Relaxed structures from a DFT study of an O vacancy near the interface of SiO2 on 4H-SiC(11-20)

They can include metastable forms and reference structures, such as a clean host or a free molecule. Learned potentials proposed many of the starting structures, and made any amorphous part.

A periodic cell (C80H4O56Si106, charge +2), relaxed in HSE06:
246
Lattice="10.6618 0 0 0 10.0772 0 0.455 0.5969 26.1351" pbc="T T T"
C 8.152 2.091 0.533
Si 2.875 0.215 0.626
C 2.874 2.095 0.598
C 4.579 7.095 0.591
C 6.474 9.541 0.617
Si 8.203 0.182 0.725
Si 4.591 5.198 0.696
Si 1.057 2.587 0.759
Si 6.371 2.728 0.761
C 0.965 4.491 0.774
C 6.378 4.639 0.792
C 9.996 7.154 0.776
Si 1.083 7.72 0.788
Si 6.356 7.676 0.761
Si 9.964 5.276 0.861
C 1.22 9.566 1.073
Si 5.498 0.182 2.175
Si 3.726 2.695 2.199
Si 9.032 2.718 2.171
C 3.712 4.585 2.227
Si 3.725 7.72 2.226
C 3.706 9.62 2.201
Si 0.112 0.227 2.349
C 0.141 2.076 2.274
C 5.494 2.067 2.252
C 9.031 4.602 2.301
Si 1.928 5.17 2.271
Si 7.264 5.234 2.336
C 1.955 7.081 2.289
C 7.276 7.119 2.27
Si 9.054 7.77 2.31
C 9.039 9.654 2.275
C 2.819 2.076 3.736
C 8.148 2.09 3.734
C 6.365 9.628 3.735
Si 2.836 0.187 3.773
Si 8.134 0.205 3.8
Si 1.041 2.703 3.812
Si 6.37 2.695 3.802
C 1.042 4.585 3.81
C 6.36 4.584 3.814
Si 4.59 5.213 3.792
Si 9.928 5.212 3.839
C 4.606 7.112 3.757
C 9.935 7.114 3.807
Si 1.054 7.718 3.825
Si 6.374 7.746 3.806
C 1.07 9.607 3.812
Si 5.478 0.184 5.31
C 0.145 2.074 5.325
C 5.478 2.073 5.317
Si 3.703 2.697 5.309
Si 9.03 2.703 5.315
C 3.703 4.585 5.314
C 9.031 4.589 5.341
C 1.938 7.106 5.337
C 7.262 7.115 5.32
Si 3.709 7.736 5.317
Si 9.035 7.742 5.348
C 3.708 9.626 5.298
C 9.026 9.633 5.316
Si 0.137 0.188 5.354
Si 1.933 5.213 5.352
Si 7.255 5.219 5.354
C 2.808 2.073 6.83
C 8.138 2.076 6.841
C 4.596 7.111 6.835
C 6.364 9.626 6.836
Si 2.813 0.181 6.853
Si 8.136 0.184 6.866
Si 1.033 2.699 6.879
Si 6.362 2.698 6.87
C 1.036 4.586 6.868
C 6.365 4.586 6.867
Si 4.592 5.216 6.866
Si 9.924 5.219 6.882
C 9.927 7.114 6.86
Si 1.04 7.734 6.877
Si 6.369 7.739 6.864
C 1.038 9.623 6.857
C 5.468 2.073 8.392
C 10.798 2.075 8.403
Si 3.692 2.696 8.385
Si 9.023 2.701 8.399
C 3.7 4.584 8.387
C 9.031 4.588 8.395
Si 1.928 5.217 8.414
Si 7.257 5.218 8.409
C 1.931 7.112 8.393
C 7.261 7.113 8.382
Si 3.704 7.735 8.382
Si 9.034 7.739 8.404
C 3.696 9.623 8.376
C 9.025 9.627 8.385
Si 5.469 10.257 8.39
Si 10.797 10.261 8.408
C 2.795 2.067 9.898
C 8.126 2.074 9.923
Si 6.352 2.697 9.946
C 1.037 4.586 9.939
C 6.368 4.585 9.933
Si 4.593 5.214 9.933
Si 9.926 5.218 9.934
C 4.6 7.106 9.893
C 9.932 7.112 9.921
Si 1.04 7.738 9.936
Si 6.373 7.737 9.922
C 1.022 9.63 9.929
C 6.354 9.626 9.916
Si 2.799 10.253 9.924
Si 8.129 10.258 9.929
Si 1.022 2.699 9.959
Si 3.675 2.689 11.437
C 7.287 7.113 11.437
Si 3.71 7.722 11.427
C 3.684 9.612 11.45
C 5.45 2.075 11.476
C 10.778 2.089 11.507
Si 9.008 2.7 11.469
C 3.702 4.571 11.456
C 9.039 4.588 11.455
Si 1.936 5.219 11.481
Si 7.264 5.216 11.471
C 1.936 7.112 11.453
Si 9.056 7.744 11.465
C 9.013 9.63 11.452
Si 5.447 10.261 11.457
Si 10.786 10.269 11.478
C 2.737 2.043 12.905
C 4.656 7.044 12.887
Si 6.388 7.749 12.949
C 8.089 2.056 12.994
Si 6.334 2.696 13.038
C 1.084 4.63 13.044
C 6.382 4.578 13.015
Si 4.602 5.167 13.004
Si 9.954 5.239 12.973
C 9.958 7.122 12.999
Si 1.076 7.753 13.007
C 1.002 9.629 13.002
C 6.308 9.639 12.981
Si 2.768 10.242 12.987
Si 8.086 10.236 12.988
Si 1.021 2.733 13.062
Si 3.571 2.604 14.43
Si 8.982 2.74 14.445
Si 3.857 7.693 14.382
C 9.037 4.619 14.477
Si 7.286 5.309 14.497
C 2.078 7.217 14.517
C 7.263 7.168 14.49
Si 9.023 7.71 14.525
C 3.715 9.535 14.478
C 8.989 9.566 14.462
Si 10.698 10.228 14.506
C 10.728 2.049 14.589
C 5.359 2.052 14.562
C 3.725 4.507 14.579
Si 1.995 5.337 14.592
Si 5.445 10.233 14.572
H 8.496 9.945 15.366
H 2.875 2.09 15.625
O 4.751 7.271 15.713
O 0.963 5.073 15.816
O 9.697 6.931 15.847
O 3.059 9.486 15.784
O 6.198 9.472 15.819
O 5.473 2.704 15.855
O 6.423 5.022 15.854
Si 10.02 5.325 15.91
Si 6.282 7.827 15.947
Si 1.785 8.418 15.943
O 0.562 9.473 15.852
O 8.471 2.346 15.97
O 0.35 2.446 15.972
Si 4.983 4.29 15.98
Si 9.708 2.819 16.935
O 9.617 4.435 17.215
O 1.658 7.616 17.327
O 4.334 4.597 17.418
O 6.903 7.488 17.408
O 9.731 2.084 18.342
Si 1.692 7.754 18.925
Si 7.097 8.125 18.884
Si 4.511 4.237 18.968
O 8.551 8.845 18.975
O 5.795 9.067 19.119
O 4.054 2.73 19.245
O 3.27 7.964 19.243
O 0.588 8.872 19.343
O 6.067 4.336 19.37
O 3.589 10.374 19.624
O 1.336 6.427 19.794
Si 4.35 8.997 19.83
Si 9.309 2.091 19.891
O 3.646 5.204 19.908
Si 9.795 9.18 19.966
O 7.756 2.453 20.09
O 7.089 7.076 20.109
Si 3.287 1.726 20.213
O 1.715 2.06 20.23
O 9.648 0.627 20.44
Si 6.865 3.679 20.606
O 10.126 3.148 20.797
Si 2.384 5.68 20.78
Si 0.968 2.977 21.319
O 7.7 4.867 21.304
O 9.684 8.37 21.371
O 4.577 8.639 21.396
O 1.649 4.427 21.478
Si 7.05 6.319 21.52
O 3.725 1.769 21.774
O 5.852 3.199 21.753
O 2.934 6.63 21.986
O 5.54 6.291 22.116
Si 4.338 7.352 22.331
Si 5 2.191 22.636
O 7.916 7.02 22.699
Si 8.898 8.286 22.744
O 1.052 2.243 22.787
O 5.888 0.901 23.005
O 8.017 9.559 23.202
Si 7.177 0.653 23.913
O 4.38 7.891 23.872
O 8.109 1.974 23.98
O 4.555 2.881 24.029
O 9.938 8.011 23.985
O 10.115 3.689 24.137
Si 0.921 3.029 24.174
O 2.236 3.972 24.393
O 7.682 4.533 24.451
Si 8.701 3.242 24.772
Si 3.679 3.654 25.113
Si 3.949 8.391 25.32
O 6.52 10.426 25.398
O 4.345 5.089 25.524
Si 7.882 5.734 25.523
Si 9.498 8.354 25.475
O 3.855 10.031 25.473
O 0.876 2.273 25.638
O 7.849 7.554 25.604
O 2.405 7.891 25.61
O 9.343 9.966 25.632
H 6.06 2.903 25.721
O 9.475 5.608 25.698
H 1.899 5.501 26.018

A periodic cell (C80H4O56Si106, charge +2, net moment 2 μB), relaxed in HSE06:
246
Lattice="10.6618 0 0 0 10.0772 0 0.455 0.5969 26.1351" pbc="T T T"
C 8.152 2.09 0.531
Si 2.821 0.183 0.639
C 2.858 2.087 0.595
C 4.581 7.09 0.599
C 6.476 9.54 0.625
Si 8.206 0.176 0.729
Si 4.588 5.197 0.705
Si 1.049 2.598 0.77
Si 6.37 2.723 0.765
C 0.966 4.498 0.788
C 6.375 4.633 0.805
C 9.993 7.147 0.782
Si 6.352 7.675 0.765
Si 1.08 7.766 0.785
Si 9.966 5.28 0.869
C 1.145 9.583 0.947
Si 5.486 0.174 2.18
Si 3.718 2.687 2.189
Si 9.04 2.71 2.169
C 3.709 4.579 2.233
Si 3.713 7.733 2.225
C 3.718 9.63 2.197
Si 0.148 0.193 2.312
C 0.14 2.065 2.28
C 5.491 2.064 2.257
C 9.031 4.598 2.309
Si 1.928 5.188 2.274
Si 7.266 5.232 2.339
C 1.948 7.082 2.285
C 7.274 7.117 2.276
Si 9.054 7.773 2.305
C 9.043 9.655 2.278
C 2.817 2.073 3.739
C 8.146 2.087 3.739
C 6.372 9.629 3.743
Si 2.825 0.178 3.759
Si 8.141 0.199 3.793
Si 1.037 2.698 3.804
Si 6.369 2.692 3.796
C 1.041 4.582 3.815
C 6.358 4.582 3.822
Si 4.587 5.214 3.785
Si 9.931 5.214 3.835
C 4.603 7.112 3.762
C 9.934 7.114 3.811
Si 1.055 7.733 3.814
Si 6.371 7.748 3.802
C 1.051 9.62 3.824
Si 0.15 0.18 5.344
Si 5.476 0.181 5.3
C 0.145 2.073 5.332
C 5.476 2.071 5.321
Si 3.699 2.695 5.296
Si 9.032 2.7 5.307
C 3.701 4.585 5.318
C 9.03 4.588 5.346
Si 1.93 5.216 5.342
Si 7.255 5.219 5.347
C 1.935 7.109 5.34
C 7.262 7.115 5.326
Si 3.706 7.737 5.309
Si 9.036 7.744 5.339
C 3.706 9.625 5.301
C 9.03 9.633 5.324
Si 2.81 0.179 6.843
C 2.806 2.073 6.834
C 8.137 2.076 6.846
C 4.596 7.112 6.84
C 6.364 9.627 6.842
Si 8.138 0.182 6.856
Si 1.031 2.7 6.868
Si 6.361 2.697 6.859
C 1.036 4.587 6.874
C 6.363 4.585 6.871
Si 4.59 5.218 6.854
Si 9.924 5.22 6.873
C 9.927 7.115 6.866
Si 1.041 7.738 6.868
Si 6.368 7.739 6.855
C 1.035 9.626 6.872
C 5.466 2.072 8.395
C 10.796 2.077 8.409
Si 3.689 2.697 8.371
Si 9.024 2.701 8.388
C 3.7 4.585 8.39
C 9.03 4.588 8.399
Si 1.926 5.22 8.403
Si 7.258 5.221 8.396
C 1.931 7.114 8.398
C 7.262 7.114 8.387
Si 3.704 7.736 8.373
Si 9.036 7.741 8.395
C 3.696 9.624 8.382
C 9.025 9.629 8.392
Si 5.47 10.255 8.381
Si 10.801 10.26 8.401
C 2.789 2.069 9.899
C 8.125 2.075 9.93
Si 1.017 2.703 9.947
Si 6.354 2.7 9.924
C 1.037 4.589 9.944
C 6.367 4.586 9.935
Si 4.593 5.218 9.918
Si 9.926 5.221 9.924
C 4.601 7.109 9.898
C 9.933 7.114 9.926
Si 1.041 7.742 9.928
Si 6.375 7.737 9.914
C 1.022 9.633 9.939
C 6.356 9.627 9.923
Si 2.798 10.253 9.915
Si 8.132 10.256 9.922
Si 3.667 2.698 11.414
C 7.291 7.113 11.442
Si 3.71 7.726 11.42
C 5.439 2.072 11.473
C 10.775 2.092 11.517
Si 9.005 2.705 11.46
C 3.701 4.576 11.456
C 9.04 4.589 11.46
Si 1.934 5.226 11.471
Si 7.269 5.22 11.453
C 1.938 7.117 11.458
Si 9.063 7.745 11.46
C 3.686 9.616 11.457
C 9.017 9.633 11.458
Si 5.449 10.254 11.45
Si 10.791 10.269 11.474
C 2.744 2.049 12.902
C 4.659 7.054 12.893
Si 6.397 7.74 12.949
C 8.069 2.051 13.013
Si 6.336 2.715 12.968
C 1.089 4.638 13.047
C 6.376 4.576 13.017
Si 4.603 5.182 12.985
Si 9.957 5.245 12.97
C 9.964 7.126 13.004
Si 1.081 7.762 13.003
C 1.01 9.637 13.009
C 6.318 9.635 12.985
Si 2.775 10.246 12.983
Si 8.098 10.228 12.987
Si 1.01 2.743 13.059
Si 3.527 2.652 14.409
Si 3.873 7.696 14.391
Si 8.982 2.744 14.452
C 9.044 4.62 14.478
Si 7.3 5.301 14.491
C 2.091 7.237 14.522
C 7.267 7.155 14.498
Si 9.03 7.708 14.529
C 3.724 9.561 14.498
C 8.994 9.565 14.47
Si 10.704 10.231 14.507
C 5.367 2.027 14.64
C 10.728 2.052 14.588
C 3.73 4.521 14.578
Si 1.985 5.359 14.587
Si 5.495 10.19 14.582
H 8.509 9.944 15.376
H 2.901 2.104 15.628
O 4.762 7.256 15.722
O 5.496 2.676 15.83
O 6.439 4.963 15.846
O 0.969 5.085 15.818
O 6.22 9.445 15.84
O 3.074 9.505 15.788
Si 10.023 5.327 15.918
O 9.703 6.933 15.851
O 0.577 9.492 15.857
O 8.469 2.352 15.974
O 0.347 2.454 15.968
Si 4.965 4.332 15.981
Si 6.302 7.799 15.968
Si 1.791 8.432 15.957
Si 9.708 2.817 16.947
O 9.62 4.434 17.216
O 1.665 7.623 17.329
O 4.325 4.56 17.415
O 6.92 7.444 17.416
O 9.729 2.075 18.343
Si 1.692 7.764 18.936
Si 7.107 8.091 18.901
Si 4.505 4.241 18.992
O 8.556 8.818 18.977
O 5.804 9.033 19.102
O 3.263 7.998 19.235
O 3.972 2.768 19.271
O 6.07 4.295 19.345
O 0.58 8.874 19.337
O 3.663 10.398 19.61
O 1.344 6.428 19.786
Si 4.368 8.996 19.839
Si 9.31 2.085 19.901
O 3.682 5.277 19.882
Si 9.79 9.167 19.982
O 7.757 2.445 20.086
O 7.087 7.039 20.11
Si 3.275 1.711 20.244
O 1.691 1.979 20.257
O 9.636 0.617 20.437
Si 6.855 3.661 20.612
O 10.137 3.148 20.783
Si 2.4 5.685 20.773
Si 0.974 2.954 21.324
O 7.683 4.848 21.309
O 1.697 4.391 21.413
O 9.686 8.359 21.379
O 4.586 8.625 21.395
Si 7.044 6.304 21.54
O 5.815 3.182 21.726
O 3.714 1.749 21.797
O 2.929 6.633 21.983
O 5.531 6.279 22.118
Si 4.336 7.348 22.352
Si 4.992 2.183 22.658
O 7.913 7.021 22.695
O 1.048 2.265 22.799
Si 8.896 8.288 22.758
O 5.897 0.906 23.009
O 8.016 9.568 23.183
Si 7.188 0.659 23.926
O 4.379 7.888 23.879
O 8.11 1.988 23.97
O 4.552 2.894 24.031
O 9.931 8.005 23.992
O 10.091 3.724 24.084
Si 0.906 3.082 24.176
O 2.243 4.001 24.37
O 7.669 4.545 24.455
Si 8.702 3.257 24.769
Si 3.667 3.657 25.126
Si 3.939 8.388 25.336
O 6.531 10.43 25.401
O 4.348 5.086 25.531
Si 7.879 5.733 25.541
Si 9.503 8.353 25.49
O 3.872 10.02 25.485
O 0.828 2.358 25.634
O 7.846 7.545 25.607
O 2.409 7.863 25.62
O 9.32 9.961 25.62
H 6.055 2.901 25.727
O 9.471 5.589 25.713
H 1.9 5.515 26.034

A periodic cell (C160H8O113Si212, charge +2), relaxed in HSE06:
493
Lattice="10.6618 10.0772 0 -10.6618 10.0772 0 0.455 0.5969 26.1351" pbc="T T T"
C -2.521 12.168 0.545
C 8.111 12.184 0.531
C -6.049 7.08 0.624
C 4.509 7.084 0.632
C -4.183 9.537 0.626
C 6.408 9.515 0.61
Si -7.845 10.225 0.619
Si 2.853 10.294 0.627
C -7.819 12.145 0.587
C 2.853 12.174 0.603
Si 4.569 5.184 0.716
Si 6.325 7.614 0.655
C -9.569 9.51 0.746
Si -2.463 10.265 0.731
Si 8.121 10.274 0.723
Si 4.588 15.271 0.716
C -0.597 17.293 0.743
Si 1.042 2.61 0.77
C 0.964 4.51 0.795
C -4.291 4.639 0.814
C -0.68 7.151 0.789
Si -4.296 7.674 0.783
Si 1.069 7.713 0.805
Si 1.034 12.683 0.767
Si -4.315 12.787 0.777
Si 6.35 12.812 0.769
C 0.932 14.582 0.771
C -4.324 14.663 0.818
Si -0.739 15.426 0.79
Si -0.703 5.273 0.876
Si 1.189 17.746 0.889
C 1.211 9.561 1.088
Si 0.136 0.161 2.224
Si -1.635 2.699 2.16
C 3.687 4.564 2.242
C 7.262 7.106 2.211
Si 3.697 7.707 2.232
C -6.963 9.613 2.187
C 3.664 9.612 2.212
C 9.018 9.653 2.232
Si -5.193 10.242 2.18
Si 5.471 10.234 2.159
Si -6.959 12.748 2.189
Si -1.64 12.816 2.161
Si 3.716 12.76 2.205
C 3.704 14.639 2.236
Si -1.612 17.842 2.232
C 0.129 2.047 2.262
C -1.636 4.591 2.311
Si -3.399 5.226 2.349
Si 1.916 5.168 2.288
C -3.38 7.112 2.289
C 1.929 7.077 2.312
Si -6.922 7.714 2.25
Si -1.613 7.767 2.323
C -1.628 9.65 2.283
C -5.19 12.121 2.266
C 5.477 12.126 2.255
C 0.128 12.152 2.282
C -1.633 14.699 2.273
Si 1.919 15.232 2.285
Si -3.414 15.3 2.311
Si 0.103 10.305 2.363
C 2.005 17.102 2.364
C -4.299 9.62 3.74
C 6.35 9.615 3.722
Si -7.85 10.243 3.748
C -7.859 12.136 3.736
C 2.804 12.145 3.745
C -2.523 12.169 3.732
C 8.137 12.154 3.729
Si 1.022 2.676 3.796
C -4.309 4.57 3.823
C 1.027 4.568 3.819
Si -0.742 5.2 3.843
Si 4.58 5.2 3.787
C -6.042 7.102 3.779
C -0.736 7.105 3.821
C 4.595 7.101 3.758
Si -4.285 7.74 3.819
Si 1.039 7.713 3.837
Si 6.373 7.728 3.758
C -9.623 9.605 3.757
C 1.05 9.604 3.83
Si -2.538 10.282 3.8
Si 2.816 10.257 3.78
Si 8.133 10.264 3.765
Si -4.308 12.766 3.796
Si 1.026 12.775 3.817
Si 6.361 12.755 3.796
C 1.026 14.647 3.819
C -4.31 14.654 3.815
Si -0.748 15.294 3.812
Si 4.583 15.281 3.795
C -0.74 17.192 3.777
Si 1.046 17.793 3.822
Si 0.14 0.166 5.307
C 0.135 2.059 5.321
Si -1.639 2.686 5.304
C -1.641 4.575 5.346
C 3.693 4.573 5.317
Si 1.923 5.199 5.349
C -3.401 7.104 5.334
C 1.931 7.096 5.344
C 7.252 7.107 5.3
Si -6.962 7.727 5.317
Si 3.705 7.724 5.311
C -6.969 9.615 5.29
C -1.646 9.627 5.323
C 3.698 9.615 5.301
C 9.017 9.623 5.297
Si 5.472 10.246 5.295
Si -5.198 10.251 5.302
C -5.194 12.141 5.319
C 0.132 12.142 5.333
C 5.468 12.137 5.317
Si -6.973 12.761 5.297
Si -1.643 12.779 5.308
Si 3.693 12.766 5.307
C -1.639 14.662 5.331
C 3.693 14.654 5.319
Si -3.416 15.289 5.34
Si 1.919 15.286 5.347
C 1.927 17.178 5.346
Si -1.634 17.81 5.316
Si -3.414 5.206 5.356
Si -1.634 7.735 5.354
Si 0.125 10.258 5.362
C -6.073 7.102 6.841
C 4.59 7.102 6.836
Si 6.364 7.728 6.844
C -9.639 9.617 6.844
C -4.309 9.618 6.837
C 6.357 9.616 6.829
Si -7.862 10.247 6.839
Si 8.133 10.249 6.845
C -7.863 12.14 6.829
C -2.533 12.147 6.841
C 2.798 12.141 6.834
C 8.13 12.142 6.838
C -0.746 17.185 6.848
Si 1.022 2.685 6.867
C -4.306 4.575 6.871
C 1.027 4.574 6.872
Si -0.746 5.207 6.879
Si 4.584 5.206 6.859
C -0.739 7.105 6.867
Si -4.302 7.73 6.865
Si 1.035 7.724 6.879
C 1.029 9.614 6.866
Si 2.805 10.248 6.851
Si -2.537 10.255 6.863
Si -4.31 12.768 6.863
Si 1.023 12.77 6.876
Si 6.354 12.763 6.864
C -4.304 14.656 6.864
C 1.027 14.655 6.871
Si -0.748 15.291 6.867
Si 4.582 15.285 6.863
Si 1.03 17.806 6.871
C 0.128 2.066 8.401
Si -1.646 2.689 8.39
C -1.639 4.578 8.396
C 3.694 4.575 8.387
Si -3.413 5.209 8.406
Si 1.921 5.206 8.409
C -3.407 7.104 8.386
C 1.926 7.102 8.398
C 7.254 7.105 8.374
Si -6.967 7.727 8.379
Si -1.634 7.731 8.402
Si 3.701 7.725 8.378
C -6.977 9.615 8.372
C -1.645 9.62 8.387
C 3.69 9.613 8.377
C 9.017 9.619 8.376
Si -5.203 10.249 8.384
Si 5.465 10.246 8.38
Si 0.129 10.252 8.408
C -5.202 12.142 8.392
C 0.128 12.144 8.407
C 5.461 12.14 8.391
Si -6.978 12.764 8.377
Si -1.647 12.771 8.393
Si 3.685 12.764 8.382
C -1.638 14.658 8.39
C 3.692 14.652 8.389
Si -3.412 15.288 8.399
Si 1.918 15.287 8.409
C 1.921 17.182 8.395
Si -1.635 17.808 8.388
Si 0.13 20.327 8.39
C -4.301 4.576 9.934
C 1.031 4.578 9.94
Si -0.743 5.209 9.929
Si 4.588 5.205 9.927
C -6.068 7.099 9.894
C -0.735 7.105 9.923
C 4.595 7.098 9.895
Si -4.295 7.729 9.919
Si 1.036 7.73 9.935
Si 6.369 7.729 9.913
C -9.648 9.623 9.924
C -4.315 9.619 9.915
C 1.016 9.622 9.933
C 6.348 9.618 9.913
Si -7.872 10.245 9.915
Si -2.54 10.25 9.925
Si 2.794 10.244 9.921
Si 8.124 10.248 9.917
C -7.874 12.137 9.897
C -2.542 12.144 9.923
C 2.788 12.136 9.9
C 8.12 12.143 9.92
Si -4.317 12.767 9.939
Si 6.345 12.765 9.94
C -4.3 14.655 9.93
C 1.03 14.655 9.94
Si -0.744 15.288 9.925
Si 4.586 15.283 9.929
C -0.738 17.183 9.914
Si 1.032 17.809 9.93
Si 1.015 2.69 9.95
Si 1.015 12.769 9.956
C -3.379 7.105 11.438
C 7.282 7.106 11.435
Si -6.959 7.715 11.424
Si 3.707 7.714 11.427
C -6.985 9.605 11.447
C 9.007 9.623 11.446
Si -6.994 12.759 11.431
Si 3.669 12.759 11.434
C 0.11 2.082 11.504
Si -1.66 2.692 11.462
C -1.628 4.58 11.453
C 3.697 4.564 11.455
Si -3.404 5.209 11.466
Si 1.931 5.211 11.477
C 1.933 7.105 11.456
Si -1.61 7.737 11.462
C -1.654 9.624 11.452
C 3.68 9.604 11.451
Si -5.222 10.254 11.451
Si 0.12 10.26 11.477
Si 5.443 10.253 11.453
C -5.218 12.146 11.474
C 5.444 12.144 11.476
C 0.11 12.159 11.509
Si -1.659 12.771 11.464
C 3.695 14.64 11.456
C -1.628 14.658 11.451
Si -3.404 15.287 11.464
Si 1.93 15.289 11.476
C 1.93 17.183 11.452
Si -1.611 17.814 11.455
Si 0.119 20.338 11.469
C -6.012 7.037 12.886
C 4.652 7.037 12.891
Si -4.28 7.742 12.945
Si 6.385 7.742 12.948
C -7.93 12.114 12.902
C 2.733 12.113 12.907
C -4.285 4.571 13.014
C 1.08 4.624 13.044
Si -0.712 5.233 12.968
Si 4.598 5.16 13.001
C -0.706 7.115 12.999
Si 1.075 7.746 13.009
C -4.359 9.632 12.978
C 0.999 9.622 13.005
C 6.304 9.632 12.98
Si -7.9 10.235 12.981
Si -2.581 10.23 12.984
Si 2.765 10.234 12.986
Si 8.082 10.229 12.98
C -2.578 12.126 12.991
C 8.083 12.126 12.989
Si -4.333 12.766 13.032
Si 6.329 12.765 13.035
C -4.284 14.649 13.013
C 1.079 14.7 13.043
Si 4.597 15.237 13.001
Si -0.713 15.31 12.966
C -0.708 17.192 12.993
Si 1.071 17.824 13.003
C 0.996 19.699 12.998
Si 1.015 2.726 13.056
Si 1.016 12.803 13.062
Si -1.685 2.734 14.437
Si -6.81 7.687 14.379
Si 3.861 7.686 14.389
Si -7.096 12.674 14.425
Si 3.568 12.675 14.429
Si -1.685 12.811 14.44
C -1.629 4.614 14.472
Si -3.381 5.304 14.492
C -3.403 7.164 14.489
C 2.078 7.211 14.524
C 7.262 7.163 14.493
Si -1.644 7.705 14.521
C -6.952 9.528 14.473
C 3.715 9.528 14.48
C -1.677 9.56 14.461
C 8.986 9.56 14.457
Si 0.032 10.221 14.506
Si 10.694 10.222 14.5
C -1.627 14.69 14.472
Si -3.378 15.381 14.492
C 2.073 17.288 14.517
Si -1.641 17.781 14.518
C 0.061 2.043 14.582
C 3.722 4.5 14.579
Si 1.992 5.331 14.591
Si -5.223 10.227 14.564
Si 5.444 10.226 14.572
C -5.308 12.123 14.554
C 0.06 12.119 14.59
C 5.355 12.123 14.561
C 3.721 14.578 14.578
Si 1.991 15.408 14.588
H -2.17 9.937 15.364
H 8.493 9.937 15.36
H -7.789 12.161 15.622
H 2.872 12.164 15.626
O -5.914 7.269 15.712
O 4.758 7.271 15.724
O 0.959 5.07 15.815
O -0.969 6.927 15.844
O -7.607 9.481 15.78
O -4.47 9.471 15.814
O 3.056 9.484 15.785
O 6.2 9.469 15.822
O -5.189 12.771 15.85
O -4.237 15.09 15.85
O 0.96 15.141 15.814
O -0.962 17.003 15.839
O 0.559 19.547 15.847
O -4.24 5.017 15.851
Si -0.647 5.32 15.905
Si -4.383 7.827 15.945
Si 1.784 8.414 15.948
O 0.558 9.466 15.853
O 5.47 12.776 15.855
Si -0.645 15.396 15.904
Si 1.781 18.491 15.943
O 0.343 2.444 15.965
Si 6.293 7.825 15.962
O -2.202 12.421 15.964
O 8.464 12.42 15.961
O 0.338 12.514 15.977
Si -5.676 14.357 15.977
Si 4.981 14.362 15.979
Si -0.961 2.815 16.927
Si -0.969 12.892 16.935
O -1.054 4.431 17.208
O -1.053 14.509 17.209
O 1.662 7.624 17.341
O 1.655 17.693 17.329
O 4.351 4.586 17.418
O -3.76 7.496 17.406
O 6.93 7.495 17.422
O 4.339 14.679 17.416
O -0.938 2.082 18.33
O -0.964 12.161 18.342
Si 1.706 7.787 18.939
Si -3.562 8.122 18.888
Si 7.144 8.127 18.908
Si 1.699 17.846 18.929
O -2.105 8.838 18.983
O 8.584 8.877 18.978
Si -6.122 14.328 18.974
Si 4.508 14.336 18.974
O 5.829 9.05 19.134
O -4.857 9.068 19.134
O -7.387 7.991 19.232
O 3.28 8.019 19.242
O 0.59 8.9 19.342
O -6.578 12.825 19.268
O 3.963 12.867 19.266
O 0.605 18.968 19.343
O -4.568 14.445 19.378
O 6.068 14.374 19.361
O -7.046 10.393 19.635
O 3.678 10.418 19.622
O 1.366 6.471 19.826
Si -6.305 9.006 19.847
Si 4.386 9.016 19.847
O 1.349 16.515 19.796
Si -1.333 2.113 19.888
O 3.67 5.24 19.881
Si -1.368 12.182 19.899
O 3.688 15.357 19.895
Si -0.866 9.191 19.976
Si -0.843 19.283 19.991
O -3.574 7.054 20.093
O 7.177 7.096 20.147
O 7.774 12.532 20.099
O -2.914 12.553 20.116
O 1.738 2.079 20.234
Si -7.352 11.819 20.232
Si 3.278 11.811 20.239
O 1.689 12.06 20.265
O -1.036 10.715 20.442
O 9.693 10.74 20.443
Si 6.863 13.743 20.616
Si -3.791 13.794 20.635
O -0.507 3.195 20.752
Si 2.427 5.704 20.787
O -0.526 13.241 20.777
Si 2.405 15.766 20.775
Si 0.984 3.006 21.314
O -2.97 4.862 21.305
Si 0.969 13.041 21.321
O -2.926 14.957 21.328
O -0.96 8.383 21.38
O -6.091 8.633 21.408
O 4.591 8.659 21.41
O 1.697 14.473 21.423
O -0.948 18.497 21.393
O 1.681 4.449 21.461
Si -3.614 6.318 21.519
Si -3.493 16.44 21.582
O 5.843 13.26 21.749
O -6.918 11.852 21.788
O 3.711 11.862 21.797
O -4.829 13.327 21.762
O 3.017 6.619 21.993
O 2.933 16.703 21.998
O -5.123 6.286 22.106
O 5.655 6.376 22.176
Si -6.323 7.346 22.353
Si 4.399 7.376 22.365
O -2.748 7.04 22.677
Si -5.652 12.296 22.657
Si 4.999 12.261 22.659
O -2.555 17.08 22.735
O 1.038 2.295 22.784
Si -1.761 8.3 22.75
O 1.018 12.346 22.802
Si -1.675 18.428 22.818
O -4.74 11.02 23.003
O 5.872 10.968 23.016
O -2.634 9.579 23.191
O 7.985 9.567 23.161
O -6.261 7.861 23.891
O 4.365 7.911 23.895
Si 7.173 10.72 23.933
Si -3.46 10.753 23.926
O 8.051 12.088 23.949
O -0.732 8.009 23.994
O -2.52 12.064 23.995
O -6.12 12.972 24.039
O 4.55 12.974 24.035
O -0.532 18.354 23.971
O -0.609 3.729 24.055
Si 0.88 3.11 24.162
Si 0.897 13.134 24.193
O -0.561 13.81 24.162
O 2.229 4.014 24.364
O 2.231 14.054 24.392
O -3.011 4.563 24.456
O -3.038 14.601 24.463
Si -1.992 3.256 24.754
Si -1.984 13.363 24.797
Si 3.648 3.655 25.124
Si 3.67 13.737 25.126
Si -6.684 8.351 25.355
Si 3.924 8.379 25.352
O -4.119 10.414 25.396
O 6.467 10.474 25.404
Si -0.351 19.047 25.407
O 4.317 5.085 25.539
Si -2.787 5.734 25.549
O 7.426 7.396 25.47
Si -1.17 8.354 25.488
O -6.765 9.983 25.481
O 3.828 10.025 25.483
O 9.156 10.103 25.543
O 4.346 15.165 25.538
Si -2.891 15.858 25.512
O 0.98 20.015 25.54
O 0.778 2.438 25.64
O -2.81 7.551 25.616
O 2.365 7.896 25.61
O -1.316 9.965 25.64
O 0.859 12.362 25.645
O -1.193 5.597 25.714
H -4.616 12.924 25.744
H 6.026 13.011 25.73
O -1.285 15.731 25.694
O 2.51 17.81 25.723
H 1.903 5.519 26.041
H 1.907 15.579 26.034
